Relaxed structures: amorphous SiO2/HfO2 with an oxide layer of 50% Ag and 50% W

Each slab has the added oxide between SiO2 below and HfO2 above. Learned potentials melted, quenched and relaxed it. DFT then relaxed only its middle, for up to 12 steps.

A slab (Ag4Hf24O110Si24W4), relaxed in r2SCAN:
166
Lattice="10.5 0 0 0 10.5 0 0 0 30" pbc="T T F"
O 3.506 0.895 5.368
O 6.03 0.002 5.495
O 0.724 1.404 5.518
O 8.492 1.073 5.596
O 3.828 8.836 5.807
Si 4.524 10.298 6.031
Si 2.151 1.126 6.251
Si 7.138 0.727 6.441
Si 9.848 1.529 6.375
O 7.426 4.479 6.424
O 1.508 7.546 6.368
O 4.62 3.964 6.48
O 1.972 4.996 6.577
O 9.909 5.659 6.658
O 9.697 3.078 6.782
Si 2.565 8.672 6.851
O 6.497 2.115 7.011
Si 0.924 6.165 7.042
O 1.912 10.171 6.972
O 2.488 2.455 7.146
Si 6.124 3.7 7.083
Si 3.104 3.962 7.147
Si 8.919 4.444 7.13
O 7.571 10.186 7.624
O 4.598 0.019 7.669
O 9.974 0.565 7.688
O 3.237 8.404 8.325
Si 8.942 10.105 8.506
O 6.092 4.233 8.626
O 3.309 4.565 8.612
O 0.801 6.593 8.611
O 8.658 4.427 8.748
O 9.435 8.549 8.741
Si 4.135 9.627 8.954
Si 0.077 7.7 9.518
Si 7.34 4.163 9.655
O 3.273 0.165 9.862
O 5.34 9.06 9.872
O 8.696 0.079 10.035
O 1.026 8.879 10.09
Si 3.103 4.949 10.188
O 7.459 2.72 10.402
O 1.565 4.653 10.664
O 3.3 6.493 10.688
O 10.204 6.773 10.79
O 7.218 5.256 10.853
O 4.25 4.165 11.033
Si 3.203 0.511 11.448
O 9.594 4.391 11.49
Si 0.354 5.396 11.458
Si 5.533 9.136 11.494
Si 8.504 10.143 11.59
Si 1.007 9.205 11.675
O 3.163 2.049 11.85
O 7.132 9.251 11.782
O 1.74 0.086 11.995
Si 7.27 2.339 11.98
Si 8.201 4.948 12.126
O 9.897 9.383 12.099
O 4.537 10.296 12.059
O 5.69 2.207 12.221
Si 4.331 3.075 12.226
Si 3.381 7.161 12.176
O 4.894 7.823 12.214
O 2.07 8.128 12.322
O 8.158 1.04 12.357
O 7.681 3.613 12.92
O 0.656 5.806 12.979
O 8.319 6.179 13.125
O 3.431 6.212 13.468
O 4.098 3.726 13.669
Hf 9.96 6.799 14.247
Ag 6.32 6.951 14.212
Si 3.735 5.038 14.541
O 8.71 8.403 14.648
O 0.953 8.046 14.918
Ag 8.429 3.922 15.348
O 2.349 4.779 15.404
O 4.946 5.395 15.531
O 6.276 9.078 15.471
O 2.608 2.036 15.721
O 9.662 5.661 15.742
O 3.249 9.53 15.794
O 6.83 2.748 16.079
W 7.996 8.9 16.251
W 1.595 9.059 16.254
O 0.666 0.041 16.399
O 8.528 0.091 16.439
W 1.779 3.321 16.448
O 0.036 2.748 16.553
O 7.178 6.911 16.672
O 5.158 0.884 16.962
Hf 4.98 9.348 16.993
O 9.387 8.127 17.23
O 4.447 7.446 17.322
Hf 5.567 5.776 17.462
W 6.152 2.209 17.6
Hf 8.94 6.155 17.683
O 1.826 8.065 17.716
Hf 9.776 1.256 17.785
O 5.101 3.717 17.845
O 6.853 9.236 18.033
O 2.467 3.424 18.05
O 7.364 4.921 18.323
O 0.07 5.268 18.345
O 7.765 1.747 18.384
O 3.972 9.446 18.808
O 3.928 5.563 18.883
O 0.267 10.454 18.87
Hf 3.311 7.439 19.146
O 10.276 2.338 19.435
O 5.107 1.83 19.465
O 8.511 6.984 19.577
Hf 3.885 3.606 19.733
O 5.977 7.004 19.801
Ag 0.089 8.35 19.879
Hf 7.236 8.674 19.932
O 2.654 1.817 20.14
O 1.712 6.865 20.12
Hf 4.022 0.278 20.319
Hf 0.517 5.231 20.251
Hf 7.249 5.432 20.32
Hf 0.859 0.991 20.434
Ag 7.88 1.575 20.607
O 5.619 4.255 20.734
O 2.149 4.236 20.756
O 9.093 4.582 20.819
O 8.836 9.563 20.771
O 5.708 9.685 20.828
O 2.206 9.842 20.813
O 0.383 0.447 22.439
O 3.879 0.445 22.442
O 7.382 0.446 22.444
O 0.385 5.695 22.435
O 3.87 5.696 22.435
O 7.375 5.695 22.431
O 0.384 3.169 22.637
O 3.881 3.169 22.635
O 7.386 3.17 22.632
O 0.378 8.421 22.63
O 3.877 8.42 22.636
O 7.379 8.419 22.627
Hf 2.132 4.287 22.923
Hf 5.632 4.285 22.917
Hf 9.135 4.284 22.919
Hf 2.128 9.537 22.923
Hf 5.629 9.537 22.927
Hf 9.13 9.537 22.922
Hf 0.384 1.698 24.026
Hf 3.883 1.7 24.026
Hf 7.384 1.702 24.026
Hf 3.875 6.947 24.02
Hf 7.377 6.95 24.015
Hf 0.378 6.951 24.02
O 2.131 0.406 24.398
O 5.632 0.407 24.399
O 9.137 0.406 24.396
O 5.635 2.849 24.446
O 2.128 5.657 24.397
O 5.625 5.656 24.386
O 9.128 5.659 24.387
O 2.124 8.1 24.45
O 5.63 8.097 24.448
O 9.125 8.099 24.447
O 2.135 2.849 24.453
O 9.133 2.85 24.453

A slab (Ag4Hf24O110Si24W4), relaxed in r2SCAN:
166
Lattice="10.5 0 0 0 10.5 0 0 0 30" pbc="T T F"
O 4.682 3.587 5.397
O 3.889 1.062 5.481
O 7.399 4.626 5.509
O 5.248 6.187 5.474
O 4.439 8.883 5.571
O 2.062 2.992 5.834
O 0.279 1.008 5.913
Si 5.783 4.693 5.892
Si 3.622 2.554 6.12
O 9.86 3.636 6.085
O 9.553 6.292 6.243
O 8.658 9.953 6.17
Si 5.192 7.603 6.269
Si 4.602 10.347 6.278
O 6.201 0.14 6.446
Si 0.587 2.57 6.406
Si 8.778 4.847 6.409
O 6.732 8.081 6.546
O 0.325 8.695 6.681
Si 10.162 10.208 6.711
Si 7.301 9.563 6.949
Si 10.303 7.266 7.334
O 5.727 4.439 7.485
O 4.367 7.405 7.639
O 3.867 2.398 7.74
O 4.069 10.345 7.823
O 0.714 2.523 8.021
O 8.222 4.952 7.956
O 1.017 6.368 7.95
O 10.142 0.188 8.265
Si 6.739 4.906 8.642
O 9.318 7.638 8.579
O 7.586 9.566 8.551
Si 4.22 1.172 8.765
Si 10.347 1.604 9.032
Si 4.479 6.776 9.113
O 8.948 2.349 9.345
O 3.24 5.718 9.261
O 5.98 6.191 9.252
Si 1.638 5.963 9.398
O 5.695 1.347 9.456
Si 8.501 8.645 9.54
O 6.867 3.906 9.873
O 3.218 0.992 10.024
O 0.958 4.656 10.12
O 4.289 7.878 10.266
O 0.622 1.407 10.406
O 1.335 7.218 10.392
Si 8.145 3.165 10.494
O 7.531 7.864 10.594
O 9.486 9.471 10.552
Si 6.161 1.178 11.022
O 9.084 4.273 11.217
O 6.51 10.138 11.282
O 7.45 2.058 11.454
Si 0.166 4.474 11.55
Si 3.492 0.755 11.617
Si 4.11 8.182 11.844
Si 6.96 8.706 11.871
Si 0.709 1.546 11.998
O 4.873 1.539 11.955
Si 1.314 7.187 12.02
O 3.617 9.701 11.966
Si 9.709 9.452 12.174
O 0.501 3.112 12.385
O 0.595 5.77 12.439
O 2.237 1.293 12.471
O 2.888 7.291 12.488
O 5.614 8.026 12.505
O 10.196 0.446 12.625
O 0.401 8.41 12.556
O 8.27 8.989 12.829
O 4.343 0.395 14.827
Ag 6.404 0.769 14.803
O 8.44 1.292 14.935
Ag 1.572 2.397 14.906
O 5.259 4.765 15.264
O 1.557 0.146 15.547
O 10.128 3.375 15.667
W 3.221 0.081 16.159
O 2.831 3.8 16.177
W 8.884 2.256 16.343
W 4.248 4.748 16.639
O 7.663 3.528 16.8
O 3.515 8.972 16.862
O 3.631 6.387 17.081
Ag 0.715 4.278 17.335
O 6.909 6.139 17.283
Ag 0.22 9.59 17.337
O 7.257 8.839 17.353
O 7.262 1.18 17.477
O 3.482 1.262 17.474
O 10.046 1.37 17.482
O 9.692 7.474 17.693
W 7.884 7.296 18.082
O 5.042 4.007 18.152
Hf 6.733 2.873 18.538
Hf 3.601 7.773 18.585
Hf 6.726 10.269 18.829
O 1.68 8.028 19.026
O 1.442 5.279 19.134
O 5.045 9.127 19.113
O 1.54 0.166 19.265
O 5.492 1.398 19.306
O 1.605 2.641 19.344
O 8.698 2.874 19.252
O 8.732 5.808 19.325
O 8.72 0.033 19.365
Hf 0.135 6.711 19.485
Hf 3.347 1.534 19.589
Hf 10.352 1.568 19.592
O 4.883 6.571 19.57
O 7.475 8.078 19.784
O 6.704 3.795 20.426
O 3.651 3.276 20.571
Hf 8.725 4.308 20.734
Hf 4.983 4.9 20.718
Hf 1.695 4.159 20.805
O 10.393 8.239 20.826
Hf 1.72 9.415 20.809
O 3.443 8.352 20.875
Hf 5.451 8.197 21.005
Hf 8.761 9.396 20.955
O 10.347 3.086 21.057
O 6.721 9.955 21.089
O 10.296 0.323 21.31
O 3.092 0.506 21.275
O 10.391 5.611 21.265
O 3.153 5.598 21.382
O 6.473 6.248 21.43
O 1.501 4.472 22.943
O 5 4.471 22.943
O 8.495 4.473 22.946
O 1.51 9.722 22.939
O 5.011 9.721 22.944
O 8.506 9.723 22.94
O 5.004 1.75 23.14
O 1.503 1.751 23.133
O 8.503 1.754 23.137
O 1.504 7 23.137
O 5.006 7.001 23.139
O 8.505 7.001 23.138
Hf 3.253 0.637 23.423
Hf 6.754 0.637 23.426
Hf 10.253 0.638 23.419
Hf 3.254 5.887 23.424
Hf 6.753 5.886 23.427
Hf 10.253 5.887 23.426
Hf 1.501 3.223 24.526
Hf 5 3.225 24.529
Hf 8.5 3.223 24.53
Hf 1.507 8.475 24.525
Hf 5.008 8.474 24.53
Hf 8.507 8.474 24.527
O 3.248 2.079 24.949
O 3.249 4.522 24.901
O 6.744 4.519 24.904
O 10.246 4.519 24.9
O 3.256 7.331 24.949
O 3.258 9.773 24.901
O 6.76 9.77 24.902
O 10.256 9.77 24.892
O 6.752 2.076 24.954
O 10.253 2.076 24.95
O 6.758 7.327 24.955
O 10.258 7.328 24.953

A slab (Ag4Hf24O110Si24W4), relaxed in r2SCAN:
166
Lattice="10.5 0 0 0 10.5 0 0 0 30" pbc="T T F"
O 6.951 3.549 5.424
O 6.337 0.711 5.494
O 8.089 6.135 5.75
O 4.456 2.57 5.795
O 9.718 8.455 5.807
Si 6.037 2.273 5.936
O 7.079 8.586 5.976
O 1.895 8.942 5.958
O 0.237 0.528 6.101
Si 8.378 7.651 6.342
O 2.039 2.406 6.431
Si 7.242 4.876 6.396
Si 0.393 9.435 6.4
Si 6.135 9.835 6.415
O 3.613 6.975 6.486
O 4.548 9.423 6.466
O 5.799 5.492 6.79
Si 3.227 8.515 6.813
O 9.952 2.892 6.922
Si 0.662 1.818 7.007
Si 3.451 2.865 7.05
O 3.433 4.455 7.333
Si 4.321 5.8 7.356
O 6.229 2.314 7.533
O 8.01 4.345 7.741
O 8.595 7.397 7.929
O 6.647 10.227 7.913
O 0.296 9.447 8.013
Si 8.977 3.139 8.205
O 2.76 8.645 8.387
Si 6.831 1.205 8.534
O 3.767 2.085 8.468
O 0.946 1.65 8.618
O 8.358 1.677 8.636
O 4.397 6.359 8.853
Si 1.286 8.733 9.075
O 0.512 7.299 9.251
Si 9.375 7.504 9.368
O 9.843 3.436 9.542
Si 4.737 2.46 9.741
O 5.333 3.984 9.691
O 5.954 1.392 9.877
O 9.019 9.029 9.877
Si 0.28 2.189 10.029
Si 4.558 5.368 10.107
O 3.068 4.826 10.503
O 1 9.458 10.544
O 9.028 6.504 10.58
O 9.972 0.992 10.819
Si 9.914 9.865 10.944
O 3.83 2.327 11.07
O 1.312 2.841 11.094
O 5.356 6.257 11.165
Si 2.744 3.504 11.398
O 8.458 4.49 12.041
Si 9.242 5.839 12.071
O 9.145 9.441 12.352
Si 5.218 7.235 12.456
O 3.945 8.19 12.46
O 6.566 8.179 12.56
O 0.313 5.722 12.688
Ag 3.683 10.239 12.833
O 3.023 4.006 12.884
Ag 8.67 2.844 13.132
Si 8.087 8.414 13.11
O 8.7 6.939 13.167
O 5.001 6.038 13.618
Si 3.776 4.991 13.928
O 3.236 1.465 13.991
Si 0.918 6.059 14.147
O 2.539 6.016 14.253
O 8.77 1.342 14.507
O 0.519 7.582 14.639
O 7.876 8.967 14.659
Ag 3.32 8.292 14.779
O 4.313 3.933 15.022
O 0.466 4.999 15.315
O 5.284 9.157 15.54
W 3.638 1.941 15.624
O 5.292 1.565 15.848
O 10.466 9.953 16.133
W 8.902 1.747 16.194
O -0.001 2.685 16.241
W 6.844 9.05 16.222
Ag 5.655 4.806 16.427
W 0.49 8.297 16.397
O 2.803 0.57 16.534
O 7.817 3.098 16.507
O 2.433 3.38 16.548
Si 0.92 4.006 16.494
O 7.849 0.186 16.717
O 7.067 7.343 16.714
O 2.181 7.471 16.666
O 9.751 7.283 17.089
O 0.941 4.684 18.006
O 6.308 9.341 18.162
O 9.145 1.747 18.314
O 1.098 8.95 18.33
O 3.891 1.957 18.402
O 6.483 5.222 18.403
O 8.982 5.194 18.428
O 3.734 8.917 18.426
O 3.59 5.412 18.47
Hf 2.661 0.21 18.605
O 1.38 1.855 18.572
O 6.618 1.863 18.628
Hf 7.985 6.923 18.618
Hf 2.691 7.242 18.664
O 8.751 8.855 18.714
Hf 2.678 3.546 18.765
Hf 7.817 3.544 18.781
Hf 7.842 0.161 18.889
Hf 10.443 5.225 19.9
Hf 5.198 8.936 19.906
Hf 0.017 1.788 19.987
Hf 5.195 1.897 20
Hf 5.164 5.406 19.96
Hf 10.372 8.842 19.983
O 4.077 0.165 20.152
O 9.332 3.49 20.197
O 1.386 6.979 20.203
O 9.405 6.973 20.159
O 4.139 7.181 20.186
O 6.66 7.159 20.218
O 9.345 0.144 20.305
O 4.112 3.653 20.25
O 1.38 0.021 20.374
O 1.401 3.684 20.405
O 6.633 3.67 20.441
O 6.59 0.038 20.471
O 0.248 1.848 22.063
O 5.496 1.849 22.069
O 0.248 5.349 22.064
O 5.497 5.348 22.07
O 0.248 8.848 22.065
O 5.498 8.848 22.069
O 2.775 1.843 22.265
O 8.023 1.844 22.265
O 2.775 5.344 22.263
O 8.024 5.345 22.264
O 2.776 8.844 22.261
O 8.026 8.843 22.265
Hf 1.663 0.093 22.548
Hf 1.663 3.594 22.548
Hf 1.662 7.094 22.547
Hf 6.912 0.093 22.554
Hf 6.911 3.594 22.553
Hf 6.912 7.094 22.553
Hf 9.5 1.843 23.649
Hf 9.499 5.343 23.65
Hf 4.248 1.842 23.654
Hf 4.247 5.343 23.653
Hf 4.247 8.842 23.652
Hf 9.5 8.842 23.651
O 0.295 0.097 24.021
O 5.543 0.095 24.026
O 0.295 3.595 24.02
O 5.544 3.595 24.027
O 0.296 7.096 24.022
O 5.543 7.096 24.027
O 3.103 0.093 24.076
O 8.355 0.093 24.077
O 3.102 3.594 24.075
O 8.355 3.594 24.075
O 3.102 7.093 24.075
O 8.354 7.093 24.078

A slab (Ag4Hf24O110Si24W4), relaxed in r2SCAN:
166
Lattice="10.5 0 0 0 10.5 0 0 0 30" pbc="T T F"
O 7.549 8.555 5.378
O 10.416 8.448 5.515
O 9.002 6.321 5.559
O 5.518 10.246 5.722
O 6.22 2.295 5.909
Si 8.935 7.883 5.919
O 3.552 1.296 6.019
O 8.865 1.651 6.103
O 2.268 9.375 6.131
O 0.997 1.225 6.248
O 2.024 6.709 6.172
O 0.493 4.634 6.318
Si 5.123 1.172 6.4
O 8.237 4.099 6.369
Si 1.264 8.144 6.418
Si 6.49 9.203 6.457
Si 7.66 2.62 6.621
Si 9.44 5.14 6.587
Si 2.34 0.419 6.654
Si 1.809 5.321 7.038
Si 10.136 1.412 7.073
O 3.163 4.462 7.34
O 5.609 8.139 7.312
O 8.773 8.165 7.527
O 7.305 10.165 7.505
O 9.89 0.076 7.951
O 5.156 1.197 8.037
O 0.75 8.021 7.967
O 10.246 2.674 8.101
O 9.471 5.821 8.065
O 7.465 2.416 8.226
Si 8.641 9.618 8.229
O 2.434 0.303 8.263
O 1.423 5.681 8.591
O 5.323 3.706 8.738
Si 4.047 4.688 8.732
O 4.529 6.225 8.744
Si 0.167 6.698 8.764
Si 5.025 7.752 8.788
Si 6.013 2.256 8.934
O 3.753 8.69 9.205
Si 2.917 9.99 9.551
Si 10.405 2.299 9.747
O 8.367 9.524 9.799
O 6.156 8.05 9.93
O 1.296 3.032 9.966
O 3.323 4.537 10.17
O 10.267 7.139 10.256
O 6.134 1.808 10.44
O 1.71 9.347 10.388
O 3.618 0.629 10.475
O 0.137 0.847 10.468
O 9.113 2.793 10.604
Si 7.265 8.847 10.794
Si 2.165 3.84 11.029
Si 0.871 10.255 11.418
Si 9.77 7.724 11.7
O 8.145 7.814 11.673
O 6.686 10.058 11.714
O 1.112 4.801 11.783
Si 6.248 1.111 11.881
Si 3.319 1.24 11.956
O 2.895 2.798 12.035
O 10.353 9.197 12.095
Si 8.833 2.789 12.215
O 1.986 0.407 12.459
O 8.9 4.414 12.534
O 4.808 1.16 12.646
O 7.407 2.043 12.607
Si 10.418 5.071 12.858
O 10.19 6.67 12.852
O 9.995 2.15 13.14
O 6.104 7.678 13.612
Ag 6.961 5.512 13.727
O 0.378 4.389 14.228
O 4.799 5.054 14.425
O 8.425 8.977 14.787
W 10.438 2.648 15.045
W 6.639 8.636 14.963
O 5.744 10.172 14.987
O 0.082 0.807 15.416
Ag 6.859 1.755 15.42
O 4.38 2.45 15.433
O 8.789 5.891 15.428
O 8.857 2.978 15.632
W 4.632 4.137 15.899
O 0.271 7.786 16.077
O 1.1 3.19 16.294
Hf 9.611 9.778 16.302
Ag 4.084 0.431 16.417
O 6.31 7.673 16.445
O 6.287 4.207 16.634
W 9.596 6.586 16.773
O 8.006 0.19 16.933
O 3.263 4.732 16.968
O 8.7 8.115 17.424
Ag 1.996 7.772 17.713
O 0.273 5.579 17.907
O 0.175 9.815 18.115
O 3.159 9.812 18.083
Hf 1.696 3.881 18.242
O 8.273 5.809 18.166
O 2.906 2.22 18.3
O 5.619 2.365 18.38
O 8.125 2.506 18.416
O 0.422 2.265 18.515
O 5.68 5.899 18.524
Hf 6.853 7.554 18.527
O 5.975 9.42 18.481
Hf 6.959 0.777 18.59
Hf 6.898 4.118 18.674
Hf 1.751 0.616 18.793
O 3.274 7.6 19.59
O 3.143 4.303 19.692
Hf 4.356 9.395 19.801
O 8.463 0.436 19.868
Hf 4.272 2.381 19.881
Hf 9.51 2.395 19.883
Hf 9.644 5.843 19.893
O 8.369 7.709 19.923
Hf 9.723 9.248 19.908
Hf 4.29 5.963 19.951
O 0.463 4.203 20.2
O 8.402 4.229 20.163
O 3.155 0.597 20.269
O 5.679 0.692 20.324
O 0.382 7.574 20.31
O 0.459 0.518 20.401
O 5.661 4.056 20.35
O 5.691 7.668 20.358
O 4.534 2.377 21.996
O 9.786 2.381 21.986
O 4.535 5.874 21.996
O 9.787 5.873 21.986
O 4.539 9.374 21.994
O 9.79 9.373 21.986
O 1.814 2.369 22.188
O 7.061 2.373 22.191
O 1.814 5.869 22.19
O 7.063 5.872 22.192
O 1.816 9.37 22.185
O 7.064 9.372 22.187
Hf 0.704 0.618 22.47
Hf 5.951 0.621 22.48
Hf 0.701 4.12 22.473
Hf 5.949 4.123 22.481
Hf 0.704 7.618 22.471
Hf 5.952 7.623 22.48
Hf 3.285 2.368 23.58
Hf 8.539 2.372 23.574
Hf 3.286 5.868 23.58
Hf 8.54 5.87 23.575
Hf 3.286 9.368 23.578
Hf 8.54 9.371 23.572
O 9.834 0.624 23.94
O 9.832 4.125 23.947
O 9.834 7.621 23.942
O 2.139 0.617 24.002
O 4.582 0.622 23.951
O 7.394 0.621 24.001
O 2.139 4.117 24.003
O 4.58 4.123 23.954
O 7.392 4.122 24.005
O 2.139 7.62 24.002
O 4.582 7.621 23.951
O 7.394 7.623 24.002

A slab (Ag4Hf24O110Si24W4), relaxed in r2SCAN:
166
Lattice="10.5 0 0 0 10.5 0 0 0 30" pbc="T T F"
O 6.747 2.186 5.545
O 5.884 4.93 5.459
O 7.482 9.965 5.611
O 4.007 6.961 5.744
O 6.456 7.503 5.757
O 4.28 2.982 5.908
O 2.395 1.121 6.027
O 2.08 8.963 5.951
Si 5.82 3.424 6.115
O 1.711 3.65 6.111
O 1.597 6.34 6.081
Si 5.43 6.338 6.186
Si 7.099 0.85 6.412
Si 2.645 7.499 6.433
Si 7.484 8.54 6.423
Si 2.865 2.581 6.548
O 9.919 5.189 6.53
O 8.898 7.745 6.47
Si 1.023 4.974 6.722
Si 1.762 10.338 6.782
O 0.201 0.15 7.111
O 5.765 0.5 7.311
O 8.332 1.097 7.431
Si 9.241 6.435 7.36
O 6.34 3.605 7.656
O 5.428 6.012 7.802
O 2.886 7.628 8.038
O 7.07 8.876 7.971
O 3.097 2.569 8.147
O 7.943 5.783 8.051
Si 9.657 0.679 8.242
O 2.472 10.2 8.226
O 1.308 4.886 8.324
Si 6.574 5.019 8.438
O 10.321 6.966 8.481
Si 6.027 9.979 8.562
O 10.076 2.051 9.036
Si 3.154 8.936 8.959
O 4.735 9.194 9.089
Si 0.575 5.85 9.414
O 9.498 10.019 9.43
Si 3.251 2.835 9.712
O 6.574 0.346 9.806
O 6.284 5.19 10.003
O 3.883 4.258 10.079
O 4.248 1.676 10.278
O 9.921 5.158 10.308
O 1.806 2.779 10.414
O 1.696 6.301 10.425
Si 0.348 2.115 10.487
O 2.683 8.667 10.472
Si 5.745 1.355 10.772
Si 4.921 5.182 10.906
O 6.67 2.641 10.982
Si 9.919 9.988 11.027
O 0.532 0.649 11.125
O 4.167 6.574 11.225
Si 2.687 7.239 11.256
O 9.915 2.89 11.536
Si 9.602 4.458 11.724
O 0.077 8.709 11.749
O 8.601 10.338 11.961
O 8.066 4.641 12.122
O 6.586 8.29 12.098
O 5.57 0.512 12.178
Si 6.821 3.603 12.33
O 5.434 4.513 12.291
O 2.077 7.395 12.736
W 6.957 9.841 12.687
O 0.072 4.979 12.925
Si 0.792 8.317 13.198
Ag 4.393 2.502 13.576
O 6.932 2.699 13.606
O 2.614 3.892 13.974
O 10.185 7.624 14.117
O 1.491 9.521 14.052
W 1.032 4.445 14.446
O 6.875 9.717 14.41
Ag 8.135 3.9 15.078
O 0.193 3.124 15.236
O 6.082 5.243 15.516
Ag 6.805 7.297 15.541
O 1.133 5.79 15.586
O 5.089 2.613 15.703
Si 1.656 9.776 15.666
O 0.967 0.761 15.87
O 8.559 1.599 15.872
Hf 9.975 7.262 16.104
Ag 6.34 0.727 16.211
O 3.119 9.636 16.34
O 8.928 5.508 16.448
O 8.448 8.523 16.411
O 0.835 8.705 16.568
W 5.349 4.078 16.652
W 10.023 1.535 16.787
O 3.85 5.048 16.943
O 10.118 2.96 17.869
O 9.62 0.215 17.972
O 6.792 4.161 17.954
O 4.736 2.908 18.227
O 6.894 10.385 18.221
O 1.753 7.038 18.349
O 9.641 7.191 18.255
Hf 2.78 8.96 18.282
Hf 8.369 5.506 18.372
O 7.081 7.109 18.387
Hf 8.237 8.929 18.394
O 1.716 0.309 18.463
O 2.14 3.594 18.642
Hf 3 5.498 18.77
O 4.188 7.522 18.872
O 4.168 10.333 18.948
Hf 3.182 1.748 18.988
O 9.827 5.168 19.723
Hf 0.302 0.176 19.95
Hf 5.895 0.259 19.917
Hf 0.457 3.467 19.892
Hf 5.854 3.491 19.901
O 4.598 5.199 19.931
Hf 5.789 6.963 19.928
Hf 0.424 7.155 19.884
O 9.637 8.973 19.967
O 9.85 1.865 20.19
O 7.061 1.902 20.334
O 7.107 5.301 20.317
O 1.746 8.83 20.258
O 6.766 8.849 20.333
O 4.544 1.9 20.427
O 1.758 5.465 20.419
O 1.833 1.836 20.473
O 0.631 0.116 22.034
O 5.882 0.113 22.037
O 0.627 3.603 22.045
O 5.878 3.603 22.038
O 0.63 7.102 22.034
O 5.881 7.103 22.032
O 3.156 0.106 22.225
O 8.406 0.109 22.233
O 3.152 3.602 22.239
O 8.403 3.606 22.242
O 3.152 7.1 22.223
O 8.403 7.108 22.23
Hf 2.036 1.853 22.524
Hf 7.288 1.857 22.526
Hf 2.035 5.35 22.524
Hf 7.288 5.356 22.521
Hf 2.04 8.854 22.512
Hf 7.29 8.858 22.52
Hf 4.622 0.103 23.616
Hf 9.875 0.107 23.619
Hf 4.623 3.601 23.621
Hf 9.871 3.605 23.628
Hf 4.62 7.1 23.611
Hf 9.872 7.106 23.617
O 0.664 1.853 23.998
O 5.912 1.855 23.996
O 0.662 5.358 23.995
O 3.473 5.356 24.047
O 5.911 5.355 23.988
O 8.722 5.361 24.049
O 0.663 8.858 23.979
O 3.473 8.851 24.037
O 5.911 8.854 23.983
O 8.725 8.857 24.048
O 3.472 1.849 24.05
O 8.724 1.856 24.055
